Relaxed point defects in TaAgAu2Te4 (P-42m)

Each is one defect in a periodic cell, named by the atoms that it adds and removes. Nearby atoms may have rearranged, and its site needn't be the most stable one. Unless it was free, the lattice is the bulk crystal's, which may come from another functional.

One interstitial H atom (Ag6Au12HTa6Te24, charge +1), loosely relaxed in HSE06:
49
Lattice="6.188 -6.188 6.3962 6.188 -6.188 -6.3962 6.188 12.376 0" pbc="T T T"
Te 10.763 4.583 -4.887
Te 7.511 -4.54 -4.744
Ag 6.157 -0.046 -3.236
Ag 12.313 -0.01 -3.207
Ag 12.273 6.073 -3.186
Te 10.809 -4.64 -1.617
Te 7.738 -1.551 -1.599
Te 13.875 -1.572 -1.603
Te 4.6 1.51 -1.603
Te 10.784 1.547 -1.569
Te 7.746 4.623 -1.562
Te 13.906 4.605 -1.585
Te 10.772 7.675 -1.571
Te 1.648 -1.429 -1.431
Au 12.29 -9.255 -0.13
Au 9.259 -6.18 -0.058
Au 6.19 -3.138 -0.096
Ta 12.352 -6.185 -0.038
Au 12.338 -3.105 -0.016
Ta 6.172 -0.029 -0.031
Au 9.258 -0.018 0.007
Ta 12.337 -0.015 -0.012
Au 15.407 -0.029 -0.034
Ta 18.455 0.011 0.007
Au 6.155 3.074 -0.049
Au 12.361 3.069 -0.008
Ta 6.183 6.179 -0.011
Ta 12.364 6.161 -0.002
Au 6.249 9.277 -0.002
Au 9.275 6.128 0.07
Au 3.055 0.152 0.235
H 3.509 1.223 1.369
Te 10.781 -7.749 1.517
Te 7.743 -4.625 1.527
Te 4.646 -1.641 1.534
Te 7.69 1.53 1.54
Te 4.613 4.623 1.536
Te 13.888 -4.649 1.553
Te 10.797 -1.572 1.572
Te 13.907 1.523 1.563
Te 10.866 4.614 1.617
Te 7.728 7.709 1.595
Ag 6.269 -6.186 3.204
Ag 6.155 -0.039 3.166
Ag 12.368 -0.032 3.196
Te 7.743 -1.54 4.797
Te 10.851 1.566 4.815
Te 10.77 7.684 4.769
Au 9.278 0.024 6.383

One interstitial H atom (Ag6Au12HTa6Te24, atomic moments summing to 0.7 μB), loosely relaxed in HSE06:
49
Lattice="6.188 -6.188 6.3962 6.188 -6.188 -6.3962 6.188 12.376 0" pbc="T T T"
Au 9.268 -0.003 -6.369
Te 7.746 -4.646 -4.861
Te 10.813 4.651 -4.835
Ag 6.178 -6.163 -3.212
Ag 6.2 -0.019 -3.151
Ag 12.357 0.004 -3.207
Te 7.81 -1.613 -1.672
Te 7.727 -7.716 -1.582
Te 4.638 -4.597 -1.581
Te 10.798 -4.618 -1.565
Te 13.914 -1.537 -1.57
Te 10.787 1.546 -1.581
Te 4.637 1.551 -1.569
Te 16.993 1.565 -1.58
Te 7.756 4.685 -1.611
Au 6.222 -2.99 -0.065
Au 12.363 -9.274 -0.009
Ta 6.17 -6.163 -0.018
Au 9.268 -6.185 0.016
Ta 12.354 -6.17 0.002
Au 12.368 -3.085 0.001
Au 3.064 -0.077 -0.024
Au 9.185 -0.039 -0.049
Ta 12.353 0.021 -0.011
Au 15.451 0.02 0.005
Au 6.274 3.123 -0.036
Au 12.349 3.109 -0.039
Ta 6.178 6.198 -0.021
Au 9.277 6.231 -0.012
Au 6.161 9.288 -0.02
Ta 6.143 0.046 0.104
H 5.143 1.051 1.178
Te 7.71 -4.609 1.547
Te 4.655 4.616 1.546
Te 10.809 4.658 1.546
Te 10.819 -7.729 1.58
Te 13.906 -4.633 1.585
Te 4.608 -1.644 1.593
Te 10.801 -1.528 1.552
Te 7.832 1.577 1.597
Te 13.903 1.584 1.556
Te 7.715 7.754 1.56
Ag 6.169 -6.166 3.178
Ag 6.162 0.019 3.196
Ag 12.349 0.029 3.179
Te 7.72 -1.529 4.827
Te 10.789 1.551 4.826
Te 13.895 4.621 4.784
Ta 12.36 6.192 6.37

One interstitial H atom (Ag6Au12HTa6Te24, charge -1), loosely relaxed in HSE06:
49
Lattice="6.188 -6.188 6.3962 6.188 -6.188 -6.3962 6.188 12.376 0" pbc="T T T"
Au 9.263 0.013 -6.323
Te 7.739 -4.681 -4.881
Te 10.805 4.649 -4.843
Te 7.689 1.519 -4.747
Ag 6.178 -6.173 -3.209
Ag 12.377 0.022 -3.203
Ag 6.313 -0.135 -2.922
Te 8.095 -1.89 -1.885
Te 7.749 -7.727 -1.582
Te 4.71 -4.552 -1.565
Te 13.91 -1.562 -1.567
Te 10.756 1.496 -1.564
Te 4.642 1.552 -1.586
Te 16.983 1.575 -1.571
Te 7.767 4.722 -1.645
Te 10.829 -4.658 -1.528
Au 6.261 -2.679 -0.153
Au 3.055 -0.124 -0.065
Au 8.881 -0.065 -0.144
Au 6.325 3.134 -0.079
Au 12.329 3.095 -0.071
Au 9.303 6.272 -0.051
Au 12.334 -9.269 0.034
Ta 6.182 -6.174 -0.038
Ta 12.376 -6.195 0.032
Ta 12.355 0.013 -0.027
Au 15.436 0.016 0.002
Ta 6.192 6.21 -0.039
Au 6.15 9.292 -0.036
Au 9.27 -6.199 0.065
Au 12.371 -3.094 0.05
Ta 6.046 0.148 0.221
H 5.091 1.108 1.283
Te 7.663 -4.564 1.48
Te 10.743 -1.484 1.477
Te 4.701 4.625 1.531
Te 10.795 4.659 1.518
Te 7.726 7.769 1.539
Te 10.851 -7.702 1.647
Te 4.578 -1.666 1.619
Te 7.857 1.616 1.625
Te 13.888 1.584 1.55
Ag 6.148 -6.126 3.139
Ag 12.301 0.018 3.145
Ag 6.218 -0.029 3.244
Te 13.858 4.627 4.743
Te 10.769 1.543 4.826
Te 7.756 -1.57 4.878
Ta 12.347 6.185 6.355
